Relaxed crystal structures

LaAgTe2 (P-421m), relaxed in r2SCAN+rVV10:
{"group": "P-42_1m", "cell": {"a": 7.365, "c": 4.896}, "sites": [["Ag", "2a", 0, 0, 0], ["La", "2c", 0, 0.5, 0.2207], ["Te", "4e", 0.201, 0.701, 0.7339]]}

LiBaAgTe2 (I-4m2), relaxed in r2SCAN+rVV10:
{"group": "I-4m2", "cell": {"a": 4.414, "c": 14.776}, "sites": [["Ba", "2a", 0, 0, 0], ["Li", "2c", 0, 0.5, 0.25], ["Ag", "2d", 0, 0.5, 0.75], ["Te", "4e", 0, 0, 0.3704]]}

LiBaAgTe2 (I-4m2), relaxed in r2SCANh:
{"group": "I-4m2", "cell": {"a": 4.435, "c": 14.857}, "sites": [["Ba", "2a", 0, 0, 0], ["Li", "2c", 0, 0.5, 0.25], ["Ag", "2d", 0, 0.5, 0.75], ["Te", "4e", 0, 0, 0.3699]]}

SmAgTe2 (P-421m), relaxed in r2SCAN+rVV10:
{"group": "P-42_1m", "cell": {"a": 7.196, "c": 4.71}, "sites": [["Ag", "2a", 0, 0, 0], ["Sm", "2c", 0, 0.5, 0.1943], ["Te", "4e", 0.2035, 0.7035, 0.7111]]}

NdAgTe2 (P-421m), relaxed in r2SCAN+rVV10:
{"group": "P-42_1m", "cell": {"a": 7.249, "c": 4.771}, "sites": [["Ag", "2a", 0, 0, 0], ["Nd", "2c", 0, 0.5, 0.1947], ["Te", "4e", 0.2034, 0.7034, 0.7125]]}

SmAgTe2 (P21/c), relaxed in r2SCAN+rVV10:
{"group": "P2_1/c", "cell": {"a": 7.311, "b": 8.033, "c": 7.79, "beta": 96.22}, "sites": [["Ag", "4e", 0.0813, 0.1591, 0.0403], ["Sm", "4e", 0.298, 0.5374, 0.2001], ["Te", "4e", 0.1101, 0.6064, 0.7931], ["Te", "4e", 0.4443, 0.2253, 1]]}

SmAgTe2 (Pnma), relaxed in r2SCAN+rVV10:
{"group": "Pnma", "cell": {"a": 7.778, "b": 4.236, "c": 13.909}, "sites": [["Ag", "4c", 0.0758, 0.25, 0.0551], ["Sm", "4c", 0.3408, 0.25, 0.8479], ["Te", "4c", 0.1956, 0.25, 0.5171], ["Te", "4c", 0.4265, 0.25, 0.2633]]}

SmAgTe2 (P3m1), relaxed in r2SCAN+rVV10:
{"group": "P3m1", "cell": {"a": 4.539, "c": 7.227}, "sites": [["Sm", "1a", 0, 0, 0], ["Te", "1b", "1/3", "2/3", 0.2292], ["Te", "1c", "2/3", "1/3", 0.7461], ["Ag", "1b", "1/3", "2/3", 0.6109]]}
